Relaxed structures from a DFT study of these cases:
- interstitial F in Co (Fm-3m); ferromagnetic
- a neutral Co vacancy in Co (Fm-3m); ferromagnetic
- F trapped at a vacancy in Co (Fm-3m); ferromagnetic
- F migration by the interstitial mechanism in Co (Fm-3m); ferromagnetic

They can include metastable forms, forms that only their symmetry keeps from distorting, and reference structures, such as a clean host or a free molecule. Many lattices were held, and may come from another functional. Learned potentials proposed many of the starting structures, and made any amorphous part.

A supercell (108 Co and 1 F atoms, net moment 183.1 μB), relaxed in RPBE:
109
Lattice="0 -10.6606 0 -10.6606 0 0 0 0 -10.6606" pbc="T T T"
Co -6.884 -9.108 -9.107
Co -9.106 -6.886 -9.106
Co -3.554 -8.885 -8.885
Co -0.026 -8.9 -8.9
Co -5.306 -7.092 -8.899
Co -1.776 -7.106 -8.885
Co -7.092 -5.305 -8.9
Co -3.544 -5.323 -8.892
Co -0.069 -5.262 -8.887
Co -8.885 -3.553 -8.885
Co -5.323 -3.545 -8.891
Co -1.796 -3.535 -8.889
Co -7.106 -1.777 -8.885
Co -3.534 -1.796 -8.889
Co -0.007 -1.786 -8.892
Co -5.261 -0.07 -8.886
Co -8.9 -0.027 -8.9
Co -1.786 -0.008 -8.892
F -7.994 -7.996 -7.995
Co -5.305 -8.899 -7.092
Co -1.777 -8.885 -7.106
Co -3.553 -7.106 -7.106
Co -0.026 -7.091 -7.092
Co -8.9 -5.304 -7.092
Co -5.261 -5.261 -7.105
Co -1.786 -5.323 -7.1
Co -7.106 -3.554 -7.106
Co -3.534 -3.535 -7.102
Co -0.008 -3.545 -7.099
Co -8.885 -1.777 -7.106
Co -5.323 -1.786 -7.099
Co -1.796 -1.796 -7.102
Co -0.069 -0.07 -7.105
Co -7.091 -0.026 -7.091
Co -3.545 -0.008 -7.099
Co -9.107 -9.107 -6.885
Co -6.885 -6.883 -6.884
Co -7.091 -8.899 -5.305
Co -3.544 -8.892 -5.323
Co -0.069 -8.887 -5.261
Co -8.9 -7.092 -5.304
Co -5.261 -7.104 -5.261
Co -1.786 -7.1 -5.323
Co -7.104 -5.261 -5.26
Co -3.539 -5.316 -5.315
Co -0.006 -5.324 -5.324
Co -1.778 -3.552 -5.323
Co -8.892 -3.545 -5.323
Co -5.315 -3.541 -5.315
Co -7.1 -1.786 -5.323
Co -3.552 -1.779 -5.323
Co -0.016 -1.791 -5.315
Co -8.886 -0.069 -5.261
Co -5.324 -0.006 -5.324
Co -1.791 -0.015 -5.315
Co -8.885 -8.885 -3.554
Co -7.106 -7.106 -3.554
Co -1.779 -5.323 -3.551
Co -0.008 -3.552 -3.551
Co -5.322 -1.779 -3.552
Co -3.552 -0.008 -3.552
Co -5.323 -8.891 -3.545
Co -1.796 -8.889 -3.535
Co -3.534 -7.102 -3.535
Co -0.007 -7.1 -3.545
Co -8.892 -5.323 -3.544
Co -5.315 -5.316 -3.54
Co -3.55 -3.55 -3.55
Co -7.102 -3.535 -3.534
Co -8.889 -1.796 -3.535
Co -1.781 -1.781 -3.55
Co -7.099 -0.008 -3.545
Co -0.015 -0.016 -3.54
Co -7.106 -8.885 -1.777
Co -3.535 -8.889 -1.796
Co -0.008 -8.892 -1.786
Co -8.885 -7.106 -1.777
Co -5.323 -7.1 -1.786
Co -1.795 -7.102 -1.795
Co -7.1 -5.323 -1.786
Co -3.551 -5.323 -1.778
Co -0.015 -5.315 -1.79
Co -5.322 -3.552 -1.779
Co -8.889 -3.535 -1.796
Co -1.781 -3.55 -1.781
Co -7.101 -1.796 -1.796
Co -3.55 -1.781 -1.781
Co -0.008 -1.779 -1.779
Co -8.892 -0.008 -1.786
Co -5.315 -0.016 -1.791
Co -1.779 -0.008 -1.779
Co -5.261 -8.886 -0.069
Co -0.069 -7.105 -0.069
Co -8.886 -5.262 -0.069
Co -7.104 -0.07 -0.07
Co -8.9 -8.9 -0.026
Co -1.786 -8.892 -0.007
Co -7.092 -7.091 -0.025
Co -3.545 -7.1 -0.007
Co -5.324 -5.325 -0.006
Co -1.79 -5.315 -0.015
Co -3.552 -3.552 -0.008
Co -7.099 -3.545 -0.008
Co -0.015 -3.54 -0.015
Co -8.892 -1.786 -0.008
Co -5.315 -1.791 -0.016
Co -1.779 -1.779 -0.008
Co -3.54 -0.016 -0.015
Co -0.006 -0.006 -0.006

A supercell (108 Co and 1 F atoms, net moment 183.4 μB), relaxed in RPBE:
109
Lattice="0 -10.6606 0 -10.6606 0 0 0 0 -10.6606" pbc="T T T"
F -8.885 -8.883 -8.888
Co -6.834 -8.884 -8.884
Co -3.553 -8.884 -8.884
Co -0.273 -8.886 -8.884
Co -5.304 -7.07 -8.885
Co -1.802 -7.071 -8.884
Co -8.882 -6.838 -8.884
Co -7.07 -5.306 -8.884
Co -3.553 -5.31 -8.885
Co -0.036 -5.306 -8.884
Co -8.883 -3.553 -8.884
Co -5.309 -3.554 -8.885
Co -1.798 -3.555 -8.884
Co -7.07 -1.802 -8.885
Co -3.553 -1.8 -8.884
Co -0.037 -1.803 -8.884
Co -8.885 -0.271 -8.884
Co -5.305 -0.038 -8.884
Co -1.802 -0.038 -8.885
Co -5.304 -8.886 -7.071
Co -1.802 -8.884 -7.07
Co -7.079 -7.079 -7.079
Co -3.554 -7.098 -7.098
Co -0.029 -7.08 -7.08
Co -8.883 -5.306 -7.072
Co -5.32 -5.322 -7.099
Co -1.785 -5.322 -7.099
Co -7.097 -3.554 -7.098
Co -3.553 -3.554 -7.097
Co -0.01 -3.554 -7.098
Co -8.885 -1.802 -7.071
Co -5.321 -1.788 -7.099
Co -1.787 -1.787 -7.099
Co -7.078 -0.029 -7.079
Co -3.553 -0.011 -7.098
Co -0.028 -0.03 -7.079
Co -8.884 -8.885 -6.838
Co -7.072 -8.885 -5.306
Co -3.554 -8.885 -5.309
Co -0.036 -8.884 -5.306
Co -8.883 -7.072 -5.306
Co -5.32 -7.099 -5.322
Co -1.785 -7.1 -5.322
Co -7.099 -5.322 -5.322
Co -3.554 -5.325 -5.325
Co -0.009 -5.322 -5.322
Co -8.884 -3.554 -5.309
Co -5.324 -3.554 -5.325
Co -1.783 -3.555 -5.325
Co -7.098 -1.788 -5.322
Co -3.553 -1.784 -5.325
Co -0.008 -1.787 -5.322
Co -8.884 -0.036 -5.306
Co -5.322 -0.009 -5.322
Co -1.786 -0.01 -5.322
Co -8.883 -8.884 -3.554
Co -5.309 -8.884 -3.555
Co -1.798 -8.885 -3.554
Co -7.097 -7.098 -3.554
Co -3.553 -7.098 -3.554
Co -0.01 -7.098 -3.554
Co -8.884 -5.31 -3.555
Co -5.324 -5.325 -3.554
Co -1.783 -5.325 -3.554
Co -7.096 -3.554 -3.554
Co -3.553 -3.554 -3.554
Co -0.011 -3.555 -3.555
Co -8.884 -1.799 -3.554
Co -5.324 -1.784 -3.554
Co -1.783 -1.784 -3.554
Co -7.097 -0.011 -3.554
Co -3.554 -0.012 -3.554
Co -0.01 -0.011 -3.554
Co -7.07 -8.884 -1.802
Co -3.553 -8.885 -1.799
Co -0.036 -8.885 -1.802
Co -8.885 -7.071 -1.802
Co -5.322 -7.099 -1.787
Co -1.787 -7.099 -1.787
Co -7.098 -5.322 -1.787
Co -3.553 -5.326 -1.784
Co -0.008 -5.322 -1.787
Co -8.883 -3.554 -1.798
Co -5.324 -3.555 -1.784
Co -1.783 -3.554 -1.784
Co -7.099 -1.787 -1.787
Co -3.554 -1.784 -1.784
Co -0.009 -1.787 -1.788
Co -8.883 -0.038 -1.802
Co -5.321 -0.01 -1.787
Co -1.786 -0.01 -1.787
Co -8.883 -8.885 -0.273
Co -5.305 -8.884 -0.038
Co -1.802 -8.885 -0.038
Co -7.078 -7.08 -0.03
Co -3.553 -7.098 -0.011
Co -0.028 -7.079 -0.03
Co -8.884 -5.306 -0.037
Co -5.322 -5.322 -0.009
Co -1.787 -5.322 -0.01
Co -7.097 -3.555 -0.011
Co -3.554 -3.555 -0.012
Co -0.01 -3.554 -0.011
Co -8.882 -1.803 -0.037
Co -5.32 -1.787 -0.01
Co -1.786 -1.788 -0.01
Co -7.078 -0.03 -0.03
Co -3.554 -0.011 -0.011
Co -0.03 -0.029 -0.029

A supercell (107 Co and 1 F atoms, net moment 182.2 μB), relaxed in RPBE:
108
Lattice="0 -10.6606 0 -10.6606 0 0 0 0 -10.6606" pbc="T T T"
Co -5.33 -10.656 -8.888
Co -7.1 -8.874 -8.88
Co -3.561 -8.874 -8.88
Co -8.882 -7.095 -8.882
Co -5.33 -7.101 -8.883
Co -1.779 -7.094 -8.882
Co -7.108 -5.325 -8.883
Co -3.553 -5.325 -8.883
Co 0 -5.321 -8.883
Co -8.879 -3.553 -8.88
Co -5.33 -3.554 -8.883
Co -1.782 -3.553 -8.88
Co -7.096 -1.784 -8.877
Co -3.564 -1.784 -8.878
Co 0 -1.787 -8.873
Co -0.001 -8.856 -8.833
Co -8.833 -0.019 -8.833
Co -1.828 -0.018 -8.834
Co -7.103 -10.657 -7.104
Co -3.557 -10.657 -7.104
Co -8.881 -8.874 -7.101
Co -5.33 -8.878 -7.105
Co -1.78 -8.874 -7.101
Co -7.107 -7.103 -7.107
Co -3.554 -7.102 -7.107
Co 0 -7.098 -7.103
Co -8.883 -5.325 -7.108
Co -5.33 -5.329 -7.108
Co -1.778 -5.325 -7.108
Co -7.105 -3.555 -7.105
Co -3.555 -3.554 -7.105
Co 0 -3.544 -7.112
Co -8.878 -1.784 -7.097
Co -5.33 -1.777 -7.107
Co -1.783 -1.784 -7.098
Co 0 -0.009 -7.122
Co -8.888 -10.656 -5.331
Co -1.772 -10.656 -5.331
Co -7.105 -8.878 -5.33
Co -3.556 -8.878 -5.331
Co 0 -8.885 -5.331
Co -8.883 -7.101 -5.33
Co -5.33 -7.104 -5.331
Co -1.778 -7.101 -5.331
Co -7.107 -5.329 -5.331
Co -3.553 -5.328 -5.331
Co 0 -5.325 -5.33
Co -8.883 -3.555 -5.331
Co -5.33 -3.55 -5.331
Co -1.778 -3.554 -5.331
Co -7.107 -1.777 -5.331
Co -3.553 -1.777 -5.331
Co 0 -1.774 -5.331
Co -5.33 0.001 -5.33
Co -7.103 -10.657 -3.558
Co -3.557 -10.657 -3.558
Co -8.881 -8.874 -3.56
Co -5.33 -8.878 -3.557
Co -1.78 -8.874 -3.56
Co -7.107 -7.102 -3.554
Co -3.553 -7.102 -3.554
Co 0 -7.097 -3.559
Co -8.883 -5.325 -3.554
Co -5.33 -5.329 -3.554
Co -1.778 -5.325 -3.553
Co -7.105 -3.555 -3.556
Co -3.556 -3.554 -3.556
Co -8.878 -1.784 -3.564
Co -5.33 -1.777 -3.554
Co -1.783 -1.783 -3.564
Co 0 -3.544 -3.549
Co -0.001 -0.009 -3.539
Co -5.33 -10.656 -1.773
Co -7.1 -8.874 -1.781
Co -3.561 -8.874 -1.781
Co 0 -8.855 -1.829
Co -8.882 -7.095 -1.779
Co -5.33 -7.1 -1.778
Co -1.779 -7.095 -1.78
Co -7.108 -5.325 -1.778
Co -3.553 -5.325 -1.778
Co 0 -5.321 -1.778
Co -8.879 -3.553 -1.781
Co -5.33 -3.554 -1.779
Co -1.781 -3.553 -1.781
Co -7.097 -1.784 -1.784
Co -3.564 -1.784 -1.783
Co 0 -1.787 -1.788
Co -8.833 -0.019 -1.828
Co -1.828 -0.018 -1.828
F -10.655 -10.11 0
Co -8.83 -8.853 0
Co -5.33 -8.884 0
Co -1.83 -8.853 0
Co -7.102 -7.097 0
Co -3.559 -7.097 0
Co -0.001 -7.075 0
Co -8.883 -5.321 0
Co -5.331 -5.324 0
Co -1.778 -5.321 0
Co -7.111 -3.544 0
Co -3.55 -3.544 0
Co 0 -3.53 0
Co -8.872 -1.787 0
Co -5.33 -1.774 0
Co -1.788 -1.787 0
Co -7.121 -0.009 0
Co -3.539 -0.009 0

A supercell (107 Co and 1 F atoms, net moment 182.1 μB), relaxed in RPBE:
108
Lattice="0 -10.6606 0 -10.6606 0 0 0 0 -10.6606" pbc="T T T"
Co -5.332 -8.887 -10.657
Co -3.566 -7.095 -10.659
Co -8.886 -5.327 -10.658
Co -1.775 -5.329 -10.657
Co -7.115 -3.546 -10.659
Co -8.878 -1.784 -10.658
Co -5.334 -1.776 -10.658
F -0.332 -10.318 -10.326
Co -5.332 -10.659 -8.886
Co -7.101 -8.875 -8.874
Co -3.561 -8.883 -8.882
Co -8.881 -7.097 -8.875
Co -5.33 -7.105 -8.88
Co -1.778 -7.101 -8.882
Co -7.103 -5.327 -8.881
Co -3.555 -5.331 -8.88
Co -0.003 -5.328 -8.886
Co -8.876 -3.562 -8.878
Co -5.334 -3.558 -8.882
Co -1.786 -3.56 -8.874
Co -7.1 -1.785 -8.877
Co -3.565 -1.781 -8.875
Co -10.62 -8.832 -8.831
Co -10.649 -1.827 -8.844
Co -8.835 -0.013 -8.843
Co -1.827 -0.043 -8.832
Co -8.881 -8.876 -7.096
Co -5.33 -8.881 -7.104
Co -1.778 -8.883 -7.1
Co -7.106 -7.103 -7.102
Co -3.552 -7.109 -7.108
Co -0.001 -7.095 -7.094
Co -8.882 -5.327 -7.103
Co -5.33 -5.331 -7.106
Co -1.78 -5.331 -7.104
Co -7.104 -3.558 -7.1
Co -3.558 -3.555 -7.102
Co -0.001 -3.553 -7.103
Co -8.875 -1.786 -7.094
Co -5.334 -1.78 -7.103
Co -1.786 -1.781 -7.096
Co -10.648 -0.013 -7.104
Co -7.108 0 -7.103
Co -3.566 0 -7.095
Co -8.886 -10.659 -5.326
Co -1.775 -10.658 -5.328
Co -7.103 -8.882 -5.327
Co -3.556 -8.881 -5.33
Co -0.003 -8.887 -5.328
Co -8.882 -7.104 -5.326
Co -5.33 -7.106 -5.33
Co -1.78 -7.105 -5.33
Co -10.659 -5.328 -5.327
Co -7.11 -5.329 -5.328
Co -3.555 -5.331 -5.33
Co -8.885 -3.553 -5.325
Co -5.332 -3.552 -5.328
Co -1.778 -3.559 -5.326
Co -7.108 -1.777 -5.325
Co -3.557 -1.779 -5.326
Co -0.002 -1.775 -5.326
Co -5.334 -0.003 -5.327
Co -8.876 -8.879 -3.56
Co -5.334 -8.883 -3.557
Co -1.786 -8.875 -3.559
Co -7.104 -7.101 -3.556
Co -3.558 -7.103 -3.554
Co -0.001 -7.105 -3.552
Co -8.885 -5.326 -3.552
Co -5.332 -5.329 -3.55
Co -1.779 -5.327 -3.557
Co -7.109 -3.553 -3.552
Co -3.56 -3.557 -3.556
Co -8.882 -1.779 -3.553
Co -5.336 -1.777 -3.552
Co -1.783 -1.786 -3.56
Co -3.557 0 -3.552
Co -0.001 -3.546 -3.545
Co -7.115 0 -3.546
Co 0.001 -0.001 -3.534
Co -5.334 -10.659 -1.774
Co -7.1 -8.878 -1.785
Co -3.565 -8.876 -1.779
Co -10.649 -8.844 -1.826
Co -8.875 -7.095 -1.785
Co -5.335 -7.104 -1.778
Co -1.785 -7.097 -1.78
Co -7.108 -5.326 -1.776
Co -3.557 -5.327 -1.779
Co -0.002 -5.327 -1.774
Co -8.882 -3.554 -1.778
Co -5.336 -3.553 -1.776
Co -1.783 -3.561 -1.785
Co -7.108 -1.779 -1.778
Co -3.566 -1.786 -1.785
Co -0.002 -1.784 -1.783
Co -8.876 0.001 -1.784
Co -1.817 -0.013 -1.825
Co -8.834 -8.844 -0.011
Co -1.828 -8.833 -0.04
Co -10.648 -7.104 -0.012
Co -7.108 -7.105 0.001
Co -5.333 -5.328 -0.002
Co -3.557 -3.553 0.001
Co 0.001 -3.535 0
Co -1.815 -1.826 -0.012
Co -7.126 -0.001 0
Co -3.555 -0.012 -0.012
